Relaxed structures from a DFT study of the ligand transfer F* + Al(CH3)3 → CH3* + AlF(CH3)2, which hands CH3 to a top La atom (originally bonded to 9 F) on LaF3(0001)

They can include metastable forms and reference structures, such as a clean host or a free molecule. Learned potentials proposed many of the starting structures, and made any amorphous part.

A slab (AlC3F81H9La27), relaxed in r2SCAN+rVV10 with the first 24 atoms held:
121
Lattice="12.3864 0 0 6.1932 10.727 0 0 0 27.5" pbc="T T F"
F 9.851 0.834 6.003
F 6.738 0.966 6.004
F 1.99 1.778 6.003
F 3.66 4.408 6.004
F 12.938 4.535 6
F 8.18 5.353 6.004
F 9.845 7.982 6
F 6.738 8.114 6.003
F 14.376 8.937 6
F 10.323 3.577 6.57
F 16.513 7.152 6.57
F 10.322 10.725 6.57
F 0 0 7.025
F 6.193 3.575 7.03
F 12.386 7.151 7.018
La 8.314 2.275 7.205
La 4.007 2.389 7.205
La 12.455 2.486 7.204
La 14.505 5.848 7.205
La 10.198 5.968 7.205
La 6.259 6.062 7.205
La 8.312 9.424 7.204
La 16.392 9.543 7.204
La 12.455 9.638 7.205
F 2.063 3.576 8.012
F 8.258 7.151 8.011
F 14.452 10.725 8.013
F 2.27 0.9 8.414
F 5.833 1.156 8.412
F 10.472 1.513 8.407
F 8.465 4.48 8.414
F 12.028 4.73 8.402
F 4.278 5.092 8.427
F 14.663 8.056 8.405
F 5.836 8.311 8.409
F 10.466 8.675 8.41
F 8.124 2.13 9.603
F 12.663 2.379 9.609
F 3.975 2.625 9.617
F 14.289 5.729 9.601
F 6.484 5.98 9.613
F 10.198 6.213 9.601
F 8.111 9.294 9.612
F 12.664 9.521 9.603
F 16.387 9.776 9.616
F 4.128 0.013 10.383
F 10.315 3.58 10.359
F 4.132 7.136 10.376
La 2.11 1.225 10.847
La 6.188 1.156 10.841
La 10.282 1.227 10.831
F 6.201 3.583 10.823
La 12.369 4.726 10.818
La 8.297 4.8 10.835
La 6.188 8.291 10.833
La 10.286 8.38 10.838
La 14.497 8.36 10.82
F 12.384 -0.001 10.903
La 4.096 4.78 10.871
F 12.386 7.156 10.909
F 14.435 3.59 11.277
F 8.264 7.164 11.273
F 14.457 10.717 11.264
F 10.425 5.693 12.048
F 4.279 2.166 12.096
F 12.087 2.431 12.068
F 8.416 2.648 12.066
F 5.904 5.963 12.093
F 14.637 6.198 12.052
F 16.629 9.212 12.084
F 12.085 9.58 12.06
F 8.45 9.79 12.078
F 10.095 0.873 13.233
F 6.602 1.142 13.222
F 1.909 1.557 13.253
F 3.878 4.482 13.308
F 12.675 4.819 13.253
F 8.115 5.14 13.261
F 10.168 8.067 13.277
F 6.593 8.288 13.254
F 14.265 8.578 13.265
F 4.12 0.061 13.705
F 10.313 3.546 13.667
F 4.165 7.111 13.76
La 14.494 6.026 14.423
La 8.365 2.355 14.472
La 12.315 2.475 14.476
La 10.286 5.823 14.452
La 6.221 6.093 14.517
La 16.463 9.422 14.474
La 8.383 9.565 14.474
La 12.3 9.649 14.459
F 12.377 0 14.583
La 4.048 2.318 14.555
F 6.186 3.613 14.618
F 12.356 7.167 14.73
F 14.398 3.639 15.078
F 8.315 7.171 15.106
F 14.46 10.687 15.079
F 5.765 0.988 15.608
F 8.745 4.383 15.637
F 2.431 0.876 15.66
F 10.39 1.721 15.652
F 11.822 4.51 15.674
F 4.13 5.303 15.724
F 14.943 7.979 15.679
F 5.705 8.181 15.662
F 10.383 9.029 15.695
H 7.082 5.056 17.067
H 5.027 2.347 17.224
H 3.262 2.581 17.31
H 6.444 6.68 17.432
Al 4.433 4.956 17.506
C 4.233 2.986 17.624
C 6.309 5.608 17.62
H 14.392 5.676 18.007
H 15.467 7.054 18.213
C 15.384 5.976 18.374
H 4.255 2.77 18.7
H 6.614 5.478 18.666
H 15.35 5.815 19.456

A slab (AlC3F81H9La27), relaxed in r2SCAN+rVV10 with the first 24 atoms held:
121
Lattice="12.3864 0 0 6.1932 10.727 0 0 0 27.5" pbc="T T F"
F 9.851 0.834 6.003
F 6.738 0.966 6.004
F 1.99 1.778 6.003
F 3.66 4.408 6.004
F 12.938 4.535 6
F 8.18 5.353 6.004
F 9.845 7.982 6
F 6.738 8.114 6.003
F 14.376 8.937 6
F 10.323 3.577 6.57
F 16.513 7.152 6.57
F 10.322 10.725 6.57
F 0 0 7.025
F 6.193 3.575 7.03
F 12.386 7.151 7.018
La 8.314 2.275 7.205
La 4.007 2.389 7.205
La 12.455 2.486 7.204
La 14.505 5.848 7.205
La 10.198 5.968 7.205
La 6.259 6.062 7.205
La 8.312 9.424 7.204
La 16.392 9.543 7.204
La 12.455 9.638 7.205
F 14.45 3.583 8.006
F 8.262 7.148 8.008
F 14.446 10.723 8.007
F 2.254 0.898 8.399
F 5.832 1.153 8.428
F 10.483 1.5 8.392
F 8.467 4.476 8.42
F 12.032 4.738 8.409
F 4.276 5.1 8.422
F 14.654 8.047 8.423
F 5.846 8.326 8.396
F 10.478 8.67 8.412
F 8.16 2.102 9.595
F 12.656 2.418 9.603
F 3.93 2.612 9.597
F 14.303 5.735 9.631
F 6.481 6.014 9.601
F 10.213 6.2 9.622
F 8.159 9.284 9.605
F 12.652 9.513 9.636
F 16.352 9.751 9.608
F 4.134 0.022 10.428
F 10.303 3.562 10.402
F 4.143 7.147 10.427
F 6.192 3.577 10.644
F 0.004 0 10.696
La 2.091 1.223 10.814
La 10.289 1.198 10.798
La 12.367 4.715 10.836
La 4.087 4.773 10.837
La 8.281 4.796 10.835
La 6.215 8.306 10.804
La 6.216 1.152 10.852
F 12.391 7.142 10.939
La 10.303 8.387 10.852
La 14.496 8.352 10.874
F 14.441 3.601 11.24
F 8.286 7.144 11.234
F 14.445 10.709 11.246
F 4.355 2.218 12.061
F 12.093 2.345 12.071
F 8.282 2.654 12.055
F 10.457 5.63 12.1
F 5.915 5.86 12.07
F 14.659 6.233 12.13
F 16.715 9.298 12.085
F 12.071 9.557 12.132
F 8.376 9.815 12.08
F 9.88 0.888 13.146
F 2.022 1.76 13.158
F 6.69 8.107 13.154
F 6.505 1.147 13.321
F 3.917 4.515 13.317
F 12.802 4.706 13.284
F 8.134 5.055 13.3
F 10.063 7.993 13.261
F 14.319 8.74 13.321
F 10.359 3.48 13.717
F 10.244 10.718 13.746
F 16.534 7.256 13.825
F 0.019 0.015 14.015
La 8.367 2.381 14.446
La 4.067 2.272 14.451
La 12.452 2.442 14.48
La 10.29 5.788 14.487
La 14.596 5.946 14.523
La 6.144 6.073 14.452
La 8.281 9.436 14.484
La 16.491 9.628 14.464
F 6.194 3.583 14.634
La 12.27 9.64 14.568
F 12.408 7.137 14.675
F 8.201 0.052 15.163
F 2.139 3.617 15.178
F 8.269 7.033 15.167
F 2.142 0.89 15.529
F 10.566 1.363 15.527
F 5.941 8.468 15.528
F 5.528 0.979 15.731
F 8.808 4.299 15.717
F 11.837 4.451 15.681
F 4.282 5.46 15.725
F 14.905 8.124 15.741
F 10.284 8.886 15.665
H 13.282 5.67 17.093
H 11.905 8.723 17.263
H 12.926 10.181 17.349
H 14.998 5.429 17.495
Al 14.472 8.03 17.526
C 14.13 6.075 17.663
C 12.835 9.136 17.671
H 16.272 9.834 17.94
H 17.004 8.233 18.056
C 16.105 8.808 18.301
H 13.838 5.885 18.703
H 12.623 9.218 18.746
H 16.074 8.89 19.392

A slab (AlC3F81H9La27), relaxed in r2SCAN+rVV10 with the first 24 atoms held:
121
Lattice="12.3864 0 0 6.1932 10.727 0 0 0 27.5" pbc="T T F"
F 9.851 0.834 6.003
F 6.738 0.966 6.004
F 1.99 1.778 6.003
F 3.66 4.408 6.004
F 12.938 4.535 6
F 8.18 5.353 6.004
F 9.845 7.982 6
F 6.738 8.114 6.003
F 14.376 8.937 6
F 10.323 3.577 6.57
F 16.513 7.152 6.57
F 10.322 10.725 6.57
F 0 0 7.025
F 6.193 3.575 7.03
F 12.386 7.151 7.018
La 8.314 2.275 7.205
La 4.007 2.389 7.205
La 12.455 2.486 7.204
La 14.505 5.848 7.205
La 10.198 5.968 7.205
La 6.259 6.062 7.205
La 8.312 9.424 7.204
La 16.392 9.543 7.204
La 12.455 9.638 7.205
F 2.064 3.576 8.014
F 8.258 7.153 8.016
F 14.451 10.726 8.016
F 2.275 0.901 8.408
F 5.837 1.154 8.428
F 10.467 1.519 8.414
F 8.473 4.476 8.412
F 12.027 4.723 8.41
F 4.27 5.094 8.413
F 14.667 8.054 8.4
F 5.84 8.308 8.407
F 10.46 8.672 8.403
F 8.114 2.139 9.616
F 12.667 2.367 9.611
F 3.977 2.63 9.613
F 14.283 5.734 9.602
F 6.479 5.958 9.603
F 10.206 6.211 9.604
F 8.105 9.309 9.616
F 12.662 9.495 9.601
F 16.393 9.781 9.607
F 4.14 0.011 10.369
F 10.312 3.567 10.376
F 4.129 7.142 10.352
La 2.113 1.211 10.834
La 10.273 1.216 10.848
La 12.368 4.719 10.838
La 4.083 4.788 10.836
La 8.293 4.778 10.842
La 6.18 8.292 10.829
La 14.495 8.345 10.817
La 10.286 8.377 10.82
La 6.196 1.159 10.873
F 6.182 3.58 10.861
F 12.381 7.149 10.945
F 6.195 10.726 10.936
F 14.438 3.576 11.274
F 8.262 7.16 11.266
F 14.445 10.705 11.275
F 14.642 6.173 12.049
F 4.254 2.123 12.091
F 12.072 2.439 12.074
F 8.386 2.608 12.092
F 10.415 5.666 12.057
F 5.887 5.986 12.062
F 16.608 9.246 12.063
F 12.085 9.596 12.05
F 8.492 9.784 12.082
F 8.079 5.111 13.229
F 6.56 8.334 13.236
F 14.248 8.555 13.247
F 10.118 0.876 13.255
F 6.545 1.145 13.316
F 1.9 1.538 13.254
F 3.912 4.461 13.264
F 12.688 4.795 13.274
F 10.233 8.061 13.261
F 10.276 3.539 13.701
F 4.151 7.16 13.663
F 4.144 0.047 13.757
La 12.304 9.536 14.422
La 4.007 2.334 14.515
La 12.293 2.472 14.473
La 10.274 5.826 14.456
La 14.583 6.001 14.453
La 6.15 6.063 14.466
La 16.478 9.425 14.47
La 8.38 9.552 14.471
La 8.355 2.359 14.552
F 6.197 10.718 14.631
F 6.163 3.552 14.657
F 12.387 7.119 14.759
F 8.283 7.176 15.049
F 14.408 3.611 15.076
F 14.425 10.657 15.051
F 8.671 4.498 15.619
F 4.201 5.398 15.644
F 2.462 0.852 15.664
F 5.717 0.902 15.737
F 10.404 1.686 15.664
F 11.773 4.471 15.691
F 14.953 7.994 15.669
F 5.692 8.12 15.655
F 10.383 8.948 15.675
H 4.453 3.613 17.053
H 7.821 3.166 17.218
H 8.492 1.515 17.302
H 3.36 2.254 17.425
Al 5.854 1.361 17.515
C 7.665 2.161 17.627
C 4.358 2.67 17.608
H 12.611 9.63 18.069
H 10.878 9.891 18.236
C 11.855 10.352 18.409
H 7.86 2.293 18.699
H 4.323 3.003 18.654
H 11.989 10.421 19.494

A slab (CF80H3La27), relaxed in r2SCAN+rVV10 with the first 24 atoms held:
111
Lattice="12.3864 0 0 6.1932 10.727 0 0 0 27.5" pbc="T T F"
F 9.851 0.834 6.003
F 6.738 0.966 6.004
F 1.99 1.778 6.003
F 3.66 4.408 6.004
F 12.938 4.535 6
F 8.18 5.353 6.004
F 9.845 7.982 6
F 6.738 8.114 6.003
F 14.376 8.937 6
F 10.323 3.577 6.57
F 16.513 7.152 6.57
F 10.322 10.725 6.57
F 0 0 7.025
F 6.193 3.575 7.03
F 12.386 7.151 7.018
La 8.314 2.275 7.205
La 4.007 2.389 7.205
La 12.455 2.486 7.204
La 14.505 5.848 7.205
La 10.198 5.968 7.205
La 6.259 6.062 7.205
La 8.312 9.424 7.204
La 16.392 9.543 7.204
La 12.455 9.638 7.205
F 8.256 0 8.009
F 2.065 3.576 8.007
F 8.258 7.15 8.009
F 2.269 0.898 8.412
F 5.83 1.155 8.418
F 10.475 1.516 8.41
F 8.47 4.473 8.416
F 12.029 4.735 8.409
F 4.277 5.095 8.423
F 14.654 8.05 8.41
F 5.837 8.314 8.408
F 10.473 8.671 8.412
F 8.12 2.125 9.603
F 12.675 2.397 9.607
F 3.97 2.63 9.608
F 14.302 5.714 9.61
F 6.486 5.97 9.603
F 10.189 6.209 9.609
F 8.124 9.285 9.606
F 12.668 9.53 9.611
F 16.363 9.777 9.609
F 4.128 0.008 10.397
F 10.317 3.573 10.38
F 4.133 7.148 10.375
F 12.382 0.001 10.845
La 6.194 1.148 10.843
La 2.1 1.218 10.837
La 10.277 1.214 10.832
F 6.194 3.578 10.837
La 12.377 4.721 10.837
La 4.089 4.789 10.849
La 8.297 4.792 10.84
La 6.194 8.296 10.833
La 10.285 8.374 10.84
La 14.496 8.359 10.838
F 12.389 7.15 10.898
F 14.449 3.584 11.298
F 8.263 7.151 11.279
F 14.447 10.72 11.285
F 4.26 2.162 12.068
F 12.095 2.403 12.064
F 8.405 2.618 12.058
F 10.432 5.688 12.067
F 5.901 5.977 12.059
F 14.654 6.193 12.067
F 16.639 9.26 12.074
F 12.093 9.567 12.072
F 8.412 9.777 12.068
F 10.095 0.89 13.242
F 1.915 1.536 13.244
F 6.564 8.292 13.238
F 6.525 1.177 13.271
F 3.989 4.52 13.335
F 12.729 4.767 13.258
F 8.09 5.061 13.269
F 10.133 8.042 13.265
F 14.279 8.636 13.268
F 10.327 3.564 13.664
F 4.135 7.163 13.711
F 10.302 10.721 13.666
La 4.071 2.26 14.467
La 8.382 2.395 14.462
La 12.331 2.489 14.466
La 10.27 5.837 14.472
La 14.572 5.997 14.476
La 6.103 6.055 14.466
La 8.358 9.523 14.474
La 16.454 9.45 14.478
La 12.297 9.631 14.475
F 12.385 0.012 14.59
F 6.201 3.565 14.671
F 12.373 7.156 14.707
F 8.235 0.008 15.089
F 2.073 3.588 15.076
F 8.255 7.125 15.092
F 5.713 8.191 15.643
F 2.496 0.838 15.655
F 5.612 0.941 15.686
F 10.405 1.737 15.65
F 8.76 4.388 15.683
F 11.841 4.521 15.676
F 14.928 8.022 15.69
F 10.369 8.937 15.679
C 4.203 5.394 16.306
H 4.747 4.471 16.575
H 4.726 6.203 16.845
H 3.268 5.3 16.883
